Relaxed structures: Pca21 HfO2(100) on C2/c BiVO4(010)

1 cell of HfO2(100) on 1 of BiVO4(010), with [010] along [001]; the film is strained by +1.9% and +1.6% in the plane and −1.0% along its normal. The learned potential PET-MAD placed the film on the substrate, for up to three pairs of terminations. DFT then relaxed up to 6 Å on each side of the interface, with the rest of the substrate held and the rest of the film rigid, and the same atoms of each slab alone.

The interface (8 Bi, 14 Hf, 60 O and 8 V atoms), relaxed in r2SCAN+rVV10:
90
Lattice="5.1104 0 0 0.0016 5.1177 0 0 0 53.76" pbc="T T F"
O 2.406 1.825 6.643
O 0.123 3.327 6.672
V 1.275 2.559 7.599
Bi 3.843 5.098 7.63
O 0.452 1.229 8.484
O 2.111 3.873 8.496
O 3.075 1.259 9.441
O 4.592 3.86 9.442
Bi 1.28 0.001 10.345
V 3.83 2.558 10.341
O 5.068 1.871 11.281
O 2.597 3.245 11.286
O 2.556 0.724 12.373
O 0.001 4.394 12.373
V 3.833 0 13.289
Bi 1.278 2.559 13.294
O 4.546 1.271 14.211
O 3.121 3.847 14.211
O 1.991 1.271 15.278
O 0.566 3.847 15.278
V 1.278 0 16.2
Bi 3.834 2.559 16.195
O 0.001 0.724 17.116
O 2.556 4.394 17.116
O 2.555 1.835 18.155
O 0.001 3.282 18.155
Bi 3.833 0 19.076
V 1.278 2.559 19.071
O 0.565 1.288 19.993
O 1.992 3.83 19.993
O 3.12 1.288 21.06
O 4.547 3.829 21.06
Bi 1.278 0 21.977
V 3.834 2.559 21.982
O 0 1.835 22.898
O 2.557 3.282 22.898
O 2.502 0.745 23.93
O 0.002 4.37 23.883
Bi 1.298 2.55 24.806
V 3.834 5.109 24.799
O 4.533 1.25 25.692
O 3.151 3.866 25.741
O 1.917 1.344 26.943
O 0.586 4.097 26.917
V 1.365 0.069 27.904
Bi 3.908 2.554 27.852
O 2.792 4.378 28.572
O 0.291 0.941 29.065
O 5.104 3.549 29.487
O 2.864 1.647 29.726
Hf 3.925 4.988 30.385
Hf 1.227 2.411 30.669
O 2.243 4.188 31.209
O 4.949 1.152 31.68
O 4.964 3.723 31.997
O 2.262 1.63 32.393
Hf 1.224 4.97 32.969
Hf 3.933 2.419 33.279
O 2.904 4.203 33.829
O 0.199 1.14 34.302
O 0.2 3.702 34.538
O 2.913 1.654 35.014
Hf 3.933 4.973 35.551
Hf 1.213 2.415 35.88
O 2.229 4.22 36.416
O 4.94 1.135 36.919
O 4.941 3.693 37.096
O 2.228 1.66 37.599
Hf 1.214 4.973 38.136
Hf 3.931 2.414 38.465
O 2.915 4.215 39.002
O 0.202 1.133 39.505
O 0.204 3.691 39.679
O 2.913 1.654 40.183
Hf 3.933 4.973 40.721
Hf 1.213 2.415 41.049
O 2.229 4.22 41.586
O 4.953 1.147 42.032
O 4.962 3.694 42.374
O 2.26 1.61 42.755
Hf 1.241 5 43.337
Hf 3.907 2.4 43.652
O 2.784 4.064 44.248
O 0.101 1.093 44.564
O 0.065 3.628 45.148
O 2.758 1.424 45.356
Hf 3.856 4.985 46.043
Hf 1.231 2.357 46.209
O 2.517 3.78 46.943
O 0.019 1.07 47.124

The strained slab of Pca21 HfO2(100) alone (14 Hf and 28 O atoms), relaxed in r2SCAN+rVV10:
42
Lattice="5.1104 0 0 0.0016 5.1177 0 0 0 30.72" pbc="T T F"
O 0.017 3.613 6.544
O 2.631 1.216 6.745
Hf 3.924 4.895 7.465
Hf 1.293 2.416 7.626
O 2.382 3.981 8.315
O 5.072 1.069 8.523
O 5.029 3.661 9.099
O 2.34 1.52 9.429
Hf 1.235 4.957 10.012
Hf 3.899 2.44 10.324
O 2.889 4.176 10.908
O 0.174 1.137 11.288
O 0.196 3.712 11.627
O 2.907 1.661 12.075
Hf 3.927 4.98 12.612
Hf 1.208 2.421 12.94
O 2.224 4.226 13.477
O 4.935 1.142 13.98
O 4.936 3.7 14.157
O 2.223 1.667 14.66
Hf 1.209 4.979 15.197
Hf 3.926 2.421 15.526
O 2.909 4.222 16.063
O 0.196 1.14 16.566
O 0.199 3.698 16.74
O 2.907 1.661 17.244
Hf 3.927 4.98 17.782
Hf 1.208 2.421 18.11
O 2.224 4.226 18.646
O 4.947 1.154 19.093
O 4.957 3.7 19.436
O 2.254 1.617 19.816
Hf 1.236 5.007 20.398
Hf 3.902 2.407 20.713
O 2.779 4.071 21.309
O 0.096 1.1 21.625
O 0.06 3.635 22.209
O 2.753 1.431 22.417
Hf 3.851 4.992 23.104
Hf 1.225 2.364 23.27
O 2.512 3.787 24.004
O 0.013 1.077 24.185

The interface (8 Bi, 14 Hf, 60 O and 8 V atoms), relaxed in r2SCAN+rVV10:
90
Lattice="5.1104 0 0 0.0016 5.1177 0 0 0 53.76" pbc="T T F"
O 2.017 1.145 6.661
O 0.517 3.979 6.666
V 1.276 0.001 7.603
Bi 3.841 2.563 7.637
O 5.075 0.831 8.509
O 2.606 4.291 8.489
O 2.585 1.801 9.448
O 5.09 3.321 9.441
V 1.279 2.558 10.344
Bi 3.837 5.117 10.346
O 0.594 1.327 11.29
O 1.96 3.794 11.284
O 3.12 1.288 12.392
O 4.547 3.829 12.392
Bi 1.278 0 13.309
V 3.834 2.559 13.314
O 0 1.835 14.23
O 2.557 3.282 14.23
O 2.556 0.724 15.268
O 0.001 4.394 15.268
V 3.833 0 16.184
Bi 1.278 2.559 16.189
O 4.546 1.271 17.106
O 3.121 3.847 17.106
O 1.991 1.271 18.174
O 0.566 3.847 18.174
V 1.278 0 19.096
Bi 3.834 2.559 19.091
O 0.001 0.724 20.012
O 2.556 4.394 20.012
O 2.555 1.835 21.05
O 0.001 3.282 21.05
Bi 3.833 0 21.971
V 1.278 2.559 21.966
O 0.565 1.288 22.888
O 1.992 3.83 22.888
O 3.091 1.208 23.944
O 4.577 3.811 23.882
Bi 1.308 0.02 24.814
V 3.835 2.555 24.804
O 2.57 3.28 25.673
O 5.063 1.877 25.771
O 2.468 0.669 26.904
O 4.824 4.423 26.982
Bi 1.248 2.625 27.841
V 3.717 0.114 27.919
O 4.664 1.425 28.642
O 2.952 4.079 29.057
O 2.3 1.505 29.521
O 0.358 3.646 29.687
Hf 3.939 2.509 30.515
Hf 1.525 5.068 30.538
O 4.961 0.858 31.222
O 2.638 3.776 31.673
O 2.611 1.222 32.009
O 5.081 3.395 32.3
Hf 3.99 5.099 32.96
Hf 1.575 2.548 33.258
O 0.549 0.766 33.812
O 2.956 3.816 34.284
O 2.955 1.257 34.533
O 0.556 3.31 34.997
Hf 1.575 5.109 35.535
Hf 3.966 2.55 35.863
O 4.981 0.745 36.4
O 2.583 3.829 36.902
O 2.583 1.271 37.08
O 4.982 3.305 37.582
Hf 3.967 5.11 38.119
Hf 1.574 2.551 38.448
O 0.556 0.75 38.986
O 2.955 3.831 39.488
O 2.956 1.273 39.663
O 0.556 3.31 40.166
Hf 1.575 5.109 40.704
Hf 3.966 2.55 41.032
O 4.981 0.745 41.569
O 2.596 3.818 42.016
O 2.604 1.271 42.358
O 5.013 3.354 42.739
Hf 3.994 5.082 43.32
Hf 1.549 2.565 43.635
O 0.426 0.901 44.232
O 2.855 3.871 44.547
O 2.817 1.336 45.131
O 0.402 3.541 45.34
Hf 1.499 5.097 46.026
Hf 3.983 2.608 46.192
O 0.159 1.184 46.926
O 2.773 3.895 47.108
